Relaxed structures: R-3m PdCoO2(01-12) on Cmc21 Rb2Se3(110)

6 cells of PdCoO2(01-12) on 2 of Rb2Se3(110), with [20-2-1] along [1-10]; the film is strained by +2.9% and −1.4% in the plane and −0.5% along its normal. The learned potential PET-MAD placed the film on the substrate, for up to three pairs of terminations. DFT then relaxed up to 6 Å on each side of the interface, with the rest of the substrate held and the rest of the film rigid, and the same atoms of each slab alone.

The interface (30 Co, 60 O, 30 Pd, 32 Rb and 48 Se atoms), relaxed in r2SCAN+rVV10:
200
Lattice="6.6706 0 0 0 15.7608 0 0 0 50.4" pbc="T T F"
Se 2.038 0.954 6.92
Se 2.038 8.834 6.92
Rb 5.361 0.151 7.075
Rb 5.361 8.032 7.075
Se 0.811 2.461 8.271
Se 0.811 10.342 8.271
Rb 1.753 6.047 9.024
Rb 1.753 13.927 9.024
Se 5.128 5.167 9.093
Se 5.128 13.047 9.093
Se 0.154 1.2 10.183
Rb 3.538 2.198 10.203
Se 0.154 9.08 10.183
Rb 3.538 10.079 10.203
Se 4.53 6.537 10.96
Se 4.53 14.417 10.96
Se 2.99 5.165 12.183
Se 2.99 13.045 12.183
Rb 6.354 3.94 12.305
Rb 6.354 11.821 12.305
Rb 1.05 0 13.291
Rb 1.05 7.88 13.291
Se 4.414 1.224 13.413
Se 4.414 9.105 13.413
Se 2.891 2.616 14.619
Se 2.891 10.496 14.619
Rb 3.892 6.161 15.342
Rb 3.892 14.041 15.342
Se 0.61 5.165 15.481
Se 0.61 13.045 15.481
Se 2.225 1.224 16.445
Se 2.225 9.105 16.445
Rb 5.613 2.221 16.584
Rb 5.613 10.101 16.584
Se 6.615 6.556 17.307
Se 6.615 14.436 17.307
Se 5.091 5.165 18.514
Se 5.091 13.045 18.514
Rb 1.785 3.94 18.636
Rb 1.785 11.821 18.636
Rb 3.151 0 19.622
Rb 3.151 7.88 19.622
Se 6.515 1.224 19.744
Se 6.515 9.105 19.744
Se 4.992 2.616 20.95
Se 4.992 10.496 20.95
Rb 5.993 6.161 21.673
Rb 5.993 14.041 21.673
Se 2.711 5.165 21.812
Se 2.711 13.045 21.812
Se 4.327 1.224 22.776
Se 4.327 9.105 22.776
Rb 1.044 2.221 22.915
Rb 1.044 10.101 22.915
Se 2.045 6.556 23.638
Se 2.045 14.436 23.638
Se 0.522 5.165 24.845
Se 0.522 13.045 24.845
Rb 3.886 3.94 24.967
Rb 3.886 11.821 24.967
Rb 5.252 0 25.953
Rb 5.252 7.88 25.953
Se 1.946 1.224 26.075
Se 1.946 9.105 26.075
Se 0.417 10.494 27.269
Se 0.482 2.528 27.445
Rb 1.547 14.186 27.889
Rb 1.238 6.116 28.037
Se 4.494 5.1 28.132
Se 4.806 12.985 28.133
Se 6.51 9.09 29.105
Rb 3.266 9.872 29.08
Se 6.528 1.126 29.278
Se 4.055 6.683 29.86
Rb 3.197 1.758 30.243
Se 4.285 13.727 30.331
Rb 0.598 12.052 30.533
Rb 5.994 4.248 30.917
Se 2.472 5.808 31.453
Se 3.84 11.641 31.812
O 2.933 1.012 33.073
O 4.05 3.58 33.074
O 5.188 6.268 33.098
O 6.243 8.897 33.106
O 0.669 11.521 33.139
O 1.807 14.141 33.092
Co 3.581 5.383 33.542
Co 1.412 0.111 33.647
Pd 4.658 0.184 33.644
Co 5.774 10.645 33.632
Co 2.53 2.734 33.664
Pd 5.757 2.768 33.717
Pd 0.199 5.417 33.724
Co 4.755 7.978 33.655
Pd 1.293 8.064 33.669
Pd 2.385 10.623 33.666
Co 0.3 13.257 33.693
Pd 3.557 13.348 33.662
O 0.867 1.894 34.123
O 1.976 4.517 34.129
O 3.079 7.155 34.122
O 4.166 9.759 34.135
O 6.425 15.049 34.118
O 5.311 12.454 34.174
O 4.015 5.199 35.427
O 6.224 10.451 35.439
O 1.781 15.71 35.448
O 2.89 2.573 35.465
O 5.11 7.829 35.459
O 0.672 13.092 35.483
Co 2.411 4.348 35.95
Co 3.513 6.961 35.944
Pd 3.513 14.839 35.944
Co 1.289 1.719 35.957
Pd 4.616 1.709 35.982
Pd 5.731 4.349 35.986
Pd 0.177 6.98 35.98
Pd 1.284 9.595 35.965
Co 4.617 9.594 35.957
Pd 2.399 12.225 35.987
Co 5.739 12.226 35.971
Co 0.176 14.858 35.958
O 6.357 0.858 36.478
O 0.801 3.485 36.478
O 1.914 6.11 36.473
O 3.017 8.734 36.476
O 4.135 11.363 36.479
O 5.247 13.992 36.477
O 1.732 1.53 37.789
O 2.846 4.158 37.788
O 3.957 6.782 37.785
O 5.068 9.411 37.787
O 6.181 12.034 37.796
O 0.621 14.665 37.788
Co 0.13 0.67 38.3
Pd 3.465 0.669 38.299
Co 1.242 3.297 38.3
Pd 4.577 3.296 38.299
Co 2.353 5.924 38.3
Pd 5.688 5.923 38.299
Pd 0.13 8.55 38.299
Co 3.465 8.55 38.3
Pd 1.241 11.177 38.299
Co 4.577 11.177 38.3
Pd 2.353 13.804 38.299
Co 5.689 13.804 38.3
O 6.311 2.435 38.815
O 0.752 5.062 38.815
O 1.864 7.689 38.815
O 2.976 10.316 38.815
O 4.087 12.942 38.815
O 5.199 15.569 38.815
O 0.57 0.486 40.124
O 1.681 3.113 40.124
O 2.793 5.739 40.124
O 3.905 8.366 40.124
O 5.016 10.993 40.124
O 6.128 13.62 40.124
Co 0.082 2.25 40.648
Pd 3.414 2.253 40.615
Co 1.194 4.877 40.648
Pd 4.526 4.88 40.615
Co 2.306 7.503 40.648
Pd 5.637 7.507 40.615
Pd 0.079 10.133 40.615
Co 3.417 10.13 40.648
Pd 1.19 12.76 40.615
Co 4.529 12.757 40.648
Pd 2.302 15.387 40.615
Co 5.641 15.384 40.648
O 5.15 1.389 41.136
O 6.262 4.016 41.136
O 0.703 6.643 41.136
O 1.815 9.269 41.136
O 2.927 11.896 41.136
O 4.038 14.523 41.136
O 0.49 2.078 42.51
O 1.601 4.705 42.51
O 2.713 7.332 42.51
O 3.825 9.958 42.51
O 4.937 12.585 42.51
O 6.048 15.212 42.51
Pd 2.273 1.185 42.906
Co 5.483 1.252 42.938
Pd 3.385 3.812 42.906
Co 6.594 3.879 42.938
Pd 4.497 6.438 42.906
Co 1.036 6.506 42.938
Co 2.147 9.133 42.938
Pd 5.608 9.065 42.906
Pd 0.05 11.692 42.906
Co 3.259 11.759 42.938
Pd 1.161 14.319 42.906
Co 4.371 14.386 42.938
O 3.968 0.351 43.462
O 5.08 2.978 43.462
O 6.192 5.605 43.462
O 0.633 8.232 43.462
O 1.745 10.858 43.462
O 2.857 13.485 43.462

The strained slab of R-3m PdCoO2(01-12) alone (30 Co, 60 O and 30 Pd atoms), relaxed in r2SCAN+rVV10:
120
Lattice="6.6706 0 0 0 15.7608 0 0 0 24" pbc="T T F"
O 2.964 0.98 6.852
O 4.076 3.607 6.852
O 5.188 6.233 6.852
O 6.3 8.86 6.852
O 0.741 11.487 6.852
O 1.853 14.114 6.852
Co 1.442 0.083 7.37
Pd 4.662 0.152 7.402
Co 2.554 2.71 7.37
Pd 5.774 2.779 7.402
Co 3.666 5.337 7.37
Pd 0.215 5.405 7.402
Pd 1.327 8.032 7.402
Co 4.778 7.963 7.37
Co 5.889 10.59 7.37
Pd 2.439 10.659 7.402
Co 0.331 13.217 7.37
Pd 3.55 13.286 7.402
O 0.88 1.883 7.815
O 1.992 4.51 7.815
O 3.103 7.137 7.815
O 4.215 9.764 7.815
O 5.327 12.39 7.815
O 6.439 15.017 7.815
O 2.896 2.569 9.171
O 4.008 5.196 9.171
O 5.12 7.822 9.171
O 6.231 10.449 9.171
O 0.672 13.076 9.171
O 1.784 15.703 9.171
Co 1.291 1.71 9.656
Pd 4.628 1.711 9.684
Co 2.402 4.337 9.656
Pd 5.74 4.338 9.684
Pd 0.181 6.965 9.684
Co 3.514 6.964 9.656
Pd 1.293 9.592 9.684
Co 4.626 9.591 9.656
Pd 2.405 12.219 9.684
Co 5.738 12.218 9.656
Co 0.179 14.844 9.656
Pd 3.517 14.845 9.684
O 6.359 0.851 10.178
O 0.801 3.478 10.178
O 1.913 6.104 10.178
O 3.024 8.731 10.178
O 4.136 11.358 10.178
O 5.247 13.985 10.178
O 1.732 1.525 11.492
O 2.844 4.152 11.492
O 3.955 6.779 11.492
O 5.067 9.405 11.492
O 6.179 12.032 11.492
O 0.62 14.659 11.492
Co 0.13 0.665 12.003
Pd 3.465 0.664 12.002
Co 1.241 3.292 12.003
Pd 4.576 3.291 12.002
Co 2.353 5.919 12.003
Pd 5.688 5.918 12.002
Pd 0.129 8.545 12.002
Co 3.465 8.545 12.003
Pd 1.241 11.172 12.002
Co 4.577 11.172 12.003
Pd 2.353 13.799 12.002
Co 5.688 13.799 12.003
O 6.311 2.43 12.518
O 0.752 5.057 12.518
O 1.864 7.684 12.518
O 2.975 10.31 12.518
O 4.087 12.937 12.518
O 5.199 15.564 12.518
O 0.569 0.481 13.827
O 1.681 3.108 13.827
O 2.793 5.734 13.827
O 3.904 8.361 13.827
O 5.016 10.988 13.827
O 6.128 13.615 13.827
Pd 3.413 2.248 14.318
Pd 4.525 4.875 14.318
Pd 5.637 7.502 14.318
Pd 0.078 10.128 14.318
Pd 1.19 12.755 14.318
Pd 2.302 15.382 14.318
Co 0.082 2.245 14.351
Co 1.194 4.872 14.351
Co 2.305 7.498 14.351
Co 3.417 10.125 14.351
Co 4.529 12.752 14.351
Co 5.641 15.379 14.351
O 5.15 1.384 14.839
O 6.262 4.011 14.839
O 0.703 6.638 14.839
O 1.815 9.264 14.839
O 2.926 11.891 14.839
O 4.038 14.518 14.839
O 0.489 2.073 16.213
O 1.601 4.7 16.213
O 2.713 7.327 16.213
O 3.825 9.953 16.213
O 4.936 12.58 16.213
O 6.048 15.207 16.213
Pd 2.273 1.18 16.61
Co 5.482 1.247 16.641
Pd 3.385 3.806 16.61
Co 6.594 3.874 16.641
Pd 4.496 6.433 16.61
Co 1.035 6.501 16.641
Co 2.147 9.128 16.641
Pd 5.608 9.06 16.61
Pd 0.049 11.687 16.61
Co 3.259 11.754 16.641
Pd 1.161 14.314 16.61
Co 4.37 14.381 16.641
O 3.968 0.346 17.165
O 5.08 2.973 17.165
O 6.192 5.6 17.165
O 0.633 8.226 17.165
O 1.744 10.853 17.165
O 2.856 13.48 17.165
